Relaxed structures: F-43m CdTe(110) on P21/c SrNb2O6(010)

3 cells of CdTe(110) on 1 of SrNb2O6(010), with [1-1-2] along [100]; the film is strained by −2.6% and −3.9% in the plane and +3.6% along its normal. The learned potential PET-MAD placed the film on the substrate, for up to three pairs of terminations. DFT then relaxed up to 6 Å on each side of the interface, with the rest of the substrate held and the rest of the film rigid, and the same atoms of each slab alone.

The interface (30 Cd, 28 Nb, 84 O, 14 Sr and 30 Te atoms), relaxed in r2SCAN+rVV10:
186
Lattice="7.6884 0 0 0.068 11.0025 0 0 0 56" pbc="T T F"
O 0.099 0.201 6.632
O 3.734 0.201 6.637
O 5.832 9.204 6.978
O 0.255 3.302 7.079
O 3.609 3.3 7.066
O 1.987 9.255 7.52
Nb 4.014 9.541 7.629
Nb 7.737 9.536 7.634
Nb 0.029 1.71 7.849
Nb 3.827 1.713 7.846
Sr 5.801 6.055 7.856
O 5.772 1.583 7.958
Sr 1.95 4.874 8.097
O 1.931 1.407 8.439
O 4.091 7.686 8.426
O 7.527 7.682 8.422
O 4.181 10.475 9.156
O 7.539 10.477 9.154
O 4.127 5.146 9.315
O 7.457 5.14 9.323
O 4.099 2.285 9.845
O 1.95 6.826 9.813
O 7.466 2.269 9.854
Nb 3.752 7.103 10.347
O 1.949 3.935 10.435
Nb 7.729 7.112 10.367
Sr 2.001 10.733 10.411
O 5.804 7.087 10.532
Sr 5.778 0.515 10.735
Nb 0.078 3.896 10.741
Nb 4.008 3.913 10.768
O 0.438 8.676 11.332
O 3.497 8.668 11.349
O 5.802 4.04 11.36
O 0.259 5.815 11.781
O 3.66 5.803 11.781
O 0.265 0.287 12.149
O 3.586 0.286 12.143
O 0.396 3.179 12.616
O 3.467 3.17 12.586
O 5.842 9.581 12.575
O 5.764 1.617 13.186
Sr 5.804 5.926 13.173
Nb 0.148 9.415 13.217
Nb 4.077 9.429 13.178
Nb 7.609 1.587 13.524
Nb 3.679 1.573 13.564
Sr 1.952 5.076 13.569
O 1.992 9.386 13.556
O 7.36 7.824 14.126
O 1.915 1.422 14.166
O 4.289 7.832 14.155
O 4.171 10.717 14.598
O 7.491 10.716 14.593
O 4.137 5.216 14.936
O 7.457 5.214 14.942
O 4.255 2.331 15.38
O 7.326 2.322 15.409
O 1.949 6.923 15.368
O 1.958 3.885 15.979
Nb 3.713 7.074 15.971
Nb 7.643 7.088 16.011
Sr 1.986 10.578 15.966
Nb 0.114 3.914 16.317
O 5.798 7.118 16.349
Sr 5.77 0.425 16.362
Nb 4.043 3.928 16.357
O 0.43 8.68 16.919
O 3.501 8.671 16.948
O 5.808 4.079 16.959
O 0.299 5.788 17.386
O 3.62 5.787 17.391
O 0.265 0.287 17.735
O 3.586 0.286 17.73
O 0.396 3.179 18.202
O 3.467 3.17 18.173
O 5.842 9.581 18.162
O 5.764 1.617 18.772
Sr 5.804 5.926 18.759
Nb 0.148 9.415 18.804
Nb 4.077 9.429 18.764
Nb 7.609 1.587 19.11
O 1.992 9.386 19.142
Nb 3.679 1.573 19.15
Sr 1.952 5.076 19.155
O 4.289 7.832 19.741
O 7.36 7.824 19.712
O 1.915 1.422 19.753
O 4.171 10.717 20.185
O 7.491 10.716 20.179
O 4.126 5.205 20.556
O 7.486 5.206 20.554
O 7.32 2.343 20.993
O 4.259 2.356 20.97
O 1.954 6.944 20.974
Nb 3.748 7.062 21.546
Nb 7.667 7.106 21.591
Sr 1.98 10.505 21.555
O 1.963 3.877 21.676
Sr 5.74 0.392 21.916
Nb 0.083 3.909 21.942
O 5.809 7.057 21.933
Nb 4.025 3.912 22.005
O 3.63 8.724 22.414
O 0.306 8.727 22.459
O 5.821 4.116 22.562
O 0.325 5.841 23.023
O 3.619 5.809 23.009
O 0.252 0.483 23.173
O 3.524 0.541 23.171
O 5.826 9.653 23.774
O 0.366 3.278 23.87
O 3.573 3.287 23.901
Sr 5.843 6.039 24.288
O 1.961 9.433 24.339
Nb 3.921 9.272 24.371
Nb 7.687 9.399 24.418
O 5.782 1.704 24.495
Nb 7.681 1.51 24.628
Sr 1.963 5.022 24.638
Nb 3.75 1.471 24.702
O 4.209 7.674 25.104
O 7.356 7.877 25.338
O 1.907 1.673 25.476
O 4.097 10.752 25.595
O 7.617 10.851 25.697
Te 7.372 5.147 27.452
Cd 2.061 0.631 27.604
Te 2.329 8.892 27.64
Te 4.633 1.891 27.737
Cd 7.461 7.945 27.738
Cd 4.887 4.468 28.483
Te 0.81 1.665 29.989
Te 6.063 9.028 29.969
Cd 5.832 0.826 30.063
Cd 0.682 4.433 30.06
Cd 3.352 8.455 30.097
Te 3.221 5.621 30.261
Cd 1.959 0.87 32.456
Te 4.606 1.745 32.455
Cd 4.545 4.537 32.456
Te 7.191 5.413 32.455
Cd 7.13 8.204 32.456
Te 2.088 9.081 32.455
Cd 5.803 0.87 34.846
Te 0.762 1.745 34.844
Cd 0.7 4.537 34.846
Te 3.347 5.413 34.844
Cd 3.286 8.204 34.846
Te 5.933 9.081 34.844
Cd 1.959 0.87 37.235
Te 4.606 1.745 37.234
Cd 4.545 4.537 37.235
Te 7.191 5.413 37.234
Cd 7.13 8.204 37.235
Te 2.088 9.081 37.234
Cd 5.803 0.87 39.625
Te 0.762 1.745 39.624
Cd 0.7 4.537 39.625
Te 3.347 5.413 39.624
Cd 3.286 8.204 39.625
Te 5.933 9.081 39.624
Cd 1.959 0.87 42.015
Te 4.606 1.745 42.014
Cd 4.545 4.537 42.015
Te 7.191 5.413 42.014
Cd 7.13 8.204 42.015
Te 2.088 9.081 42.014
Cd 5.803 0.87 44.404
Te 0.762 1.745 44.403
Cd 0.7 4.537 44.404
Te 3.347 5.413 44.403
Cd 3.286 8.204 44.404
Te 5.933 9.081 44.403
Te 4.551 1.788 46.721
Te 7.136 5.455 46.721
Te 2.033 9.123 46.721
Cd 1.885 0.928 46.886
Cd 4.47 4.596 46.886
Cd 7.056 8.263 46.886
Cd 6.2 0.587 48.571
Cd 1.097 4.254 48.571
Cd 3.683 7.921 48.571
Te 0.913 1.639 49.415
Te 3.499 5.307 49.415
Te 6.084 8.974 49.415

The strained slab of F-43m CdTe(110) alone (30 Cd and 30 Te atoms), relaxed in r2SCAN+rVV10:
60
Lattice="7.6884 0 0 0.068 11.0025 0 0 0 35.84" pbc="T T F"
Te 4.795 1.608 6.934
Te 7.381 5.276 6.934
Te 2.277 8.944 6.933
Cd 2.395 0.555 7.78
Cd 4.981 4.222 7.78
Cd 7.566 7.889 7.78
Cd 5.769 0.897 9.461
Cd 0.665 4.564 9.461
Cd 3.251 8.232 9.461
Te 0.748 1.755 9.63
Te 3.332 5.423 9.63
Te 5.918 9.091 9.63
Cd 2.002 0.835 11.948
Te 4.649 1.712 11.946
Cd 4.588 4.503 11.948
Te 7.234 5.379 11.946
Cd 7.173 8.171 11.948
Te 2.131 9.046 11.946
Cd 5.846 0.835 14.337
Te 0.805 1.712 14.336
Cd 0.744 4.503 14.337
Te 3.39 5.379 14.336
Cd 3.329 8.171 14.337
Te 5.976 9.046 14.336
Cd 2.002 0.835 16.727
Te 4.649 1.712 16.726
Cd 4.588 4.503 16.727
Te 7.234 5.379 16.726
Cd 7.173 8.171 16.727
Te 2.131 9.046 16.726
Cd 5.846 0.835 19.117
Te 0.805 1.712 19.115
Cd 0.744 4.503 19.117
Te 3.39 5.379 19.115
Cd 3.329 8.171 19.117
Te 5.976 9.046 19.115
Cd 2.002 0.835 21.506
Te 4.649 1.712 21.505
Cd 4.588 4.503 21.506
Te 7.234 5.379 21.505
Cd 7.173 8.171 21.506
Te 2.131 9.046 21.505
Cd 5.846 0.835 23.896
Te 0.805 1.712 23.895
Cd 0.744 4.503 23.896
Te 3.39 5.379 23.895
Cd 3.329 8.171 23.896
Te 5.976 9.046 23.895
Te 4.594 1.754 26.212
Te 7.179 5.421 26.212
Te 2.076 9.089 26.212
Cd 1.928 0.894 26.378
Cd 4.513 4.562 26.378
Cd 7.099 8.229 26.378
Cd 6.243 0.553 28.063
Cd 1.141 4.22 28.063
Cd 3.726 7.887 28.063
Te 0.956 1.605 28.907
Te 3.542 5.273 28.907
Te 6.127 8.94 28.907
